Relaxed structures: AgCu2AsSe4

In AgCu2AsSe4, every Ag atom was replaced by Na or Au. Each began in the structure of AgCu2AsSe4, and the atoms and the lattice relaxed within its symmetry.

AgCu2AsSe4 (P-42m), relaxed in LDA (VASP):
{"group": "P-42m", "cell": {"a": 5.26, "c": 5.549}, "sites": [["Ag", "1a", 0, 0, 0], ["As", "1c", 0, 0, 0.5], ["Cu", "2f", 0, 0.5, 0.5], ["Se", "4n", 0.3075, 0.3075, 0.2333]]}

AgCu2AsSe4 (P-42m), relaxed in MS-B86bl (VASP) (doubtful: it relaxed to a cell whose proportions differ from the given one's by over 8%):
{"group": "P-42m", "cell": {"a": 5.272, "c": 6.267}, "sites": [["Ag", "1a", 0, 0, 0], ["As", "1c", 0, 0, 0.5], ["Cu", "2f", 0, 0.5, 0.5], ["Se", "4n", 0.2952, 0.2952, 0.2577]]}

AgCu2AsSe4 (P-42m), relaxed in AM05 (SIESTA):
{"group": "P-42m", "cell": {"a": 5.306, "c": 5.766}, "sites": [["Ag", "1a", 0, 0, 0], ["As", "1c", 0, 0, 0.5], ["Cu", "2f", 0, 0.5, 0.5], ["Se", "4n", 0.3071, 0.3071, 0.2388]]}

NaCu2AsSe4 (P-42m), unstable to distortion according to a learned potential, relaxed in r2SCAN (VASP):
{"group": "P-42m", "cell": {"a": 5.243, "c": 7.022}, "sites": [["As", "1c", 0, 0, 0.5], ["Cu", "2f", 0, 0.5, 0.5], ["Na", "1a", 0, 0, 0], ["Se", "4n", 0.2958, 0.2958, 0.2836]]}

NaCu2AsSe4 (P-42m), unstable to distortion according to a learned potential, relaxed in AM05 (SIESTA):
{"group": "P-42m", "cell": {"a": 5.206, "c": 7.024}, "sites": [["As", "1c", 0, 0, 0.5], ["Cu", "2f", 0, 0.5, 0.5], ["Na", "1a", 0, 0, 0], ["Se", "4n", 0.3047, 0.3047, 0.282]]}

AuCu2AsSe4 (P-42m), unstable to distortion according to a learned potential, relaxed in PBEsol (GPAW):
{"group": "P-42m", "cell": {"a": 5.371, "c": 5.474}, "sites": [["As", "1c", 0, 0, 0.5], ["Au", "1a", 0, 0, 0], ["Cu", "2f", 0, 0.5, 0.5], ["Se", "4n", 0.3051, 0.3051, 0.2282]]}

AuCu2AsSe4 (P-42m), unstable to distortion according to a learned potential, relaxed in LDA (VASP):
{"group": "P-42m", "cell": {"a": 5.321, "c": 5.401}, "sites": [["As", "1c", 0, 0, 0.5], ["Au", "1a", 0, 0, 0], ["Cu", "2f", 0, 0.5, 0.5], ["Se", "4n", 0.3062, 0.3062, 0.2266]]}

AuCu2AsSe4 (P-42m), unstable to distortion according to a learned potential, relaxed in r2SCAN (VASP):
{"group": "P-42m", "cell": {"a": 5.488, "c": 5.558}, "sites": [["As", "1c", 0, 0, 0.5], ["Au", "1a", 0, 0, 0], ["Cu", "2f", 0, 0.5, 0.5], ["Se", "4n", 0.2944, 0.2944, 0.2363]]}

AuCu2AsSe4 (P-42m), unstable to distortion according to a learned potential, relaxed in MS-B86bl (VASP):
{"group": "P-42m", "cell": {"a": 5.469, "c": 5.515}, "sites": [["As", "1c", 0, 0, 0.5], ["Au", "1a", 0, 0, 0], ["Cu", "2f", 0, 0.5, 0.5], ["Se", "4n", 0.2954, 0.2954, 0.2336]]}

AuCu2AsSe4 (P-42m), unstable to distortion according to a learned potential, relaxed in AM05 (SIESTA):
{"group": "P-42m", "cell": {"a": 5.4, "c": 5.494}, "sites": [["As", "1c", 0, 0, 0.5], ["Au", "1a", 0, 0, 0], ["Cu", "2f", 0, 0.5, 0.5], ["Se", "4n", 0.3065, 0.3065, 0.2295]]}

NaCu2AsSe4 (P-42m), held on the lattice of AgCu2AsSe4, relaxed in PBEsol (GPAW):
{"group": "P-42m", "cell": {"a": 5.305, "c": 5.653}, "sites": [["As", "1c", 0, 0, 0.5], ["Cu", "2f", 0, 0.5, 0.5], ["Na", "1a", 0, 0, 0], ["Se", "4n", 0.3203, 0.3203, 0.2459]]}

NaCu2AsSe4 (P-42m), held on the lattice of AgCu2AsSe4, relaxed in r2SCAN (VASP) (doubtful: it relaxed to a cell whose proportions differ from the given one's by over 8%):
{"group": "P-42m", "cell": {"a": 5.285, "c": 6.21}, "sites": [["As", "1c", 0, 0, 0.5], ["Cu", "2f", 0, 0.5, 0.5], ["Na", "1a", 0, 0, 0], ["Se", "4n", 0.308, 0.308, 0.2628]]}

NaCu2AsSe4 (P-42m), held on the lattice of AgCu2AsSe4, relaxed in AM05 (SIESTA):
{"group": "P-42m", "cell": {"a": 5.306, "c": 5.766}, "sites": [["As", "1c", 0, 0, 0.5], ["Cu", "2f", 0, 0.5, 0.5], ["Na", "1a", 0, 0, 0], ["Se", "4n", 0.3185, 0.3185, 0.2472]]}
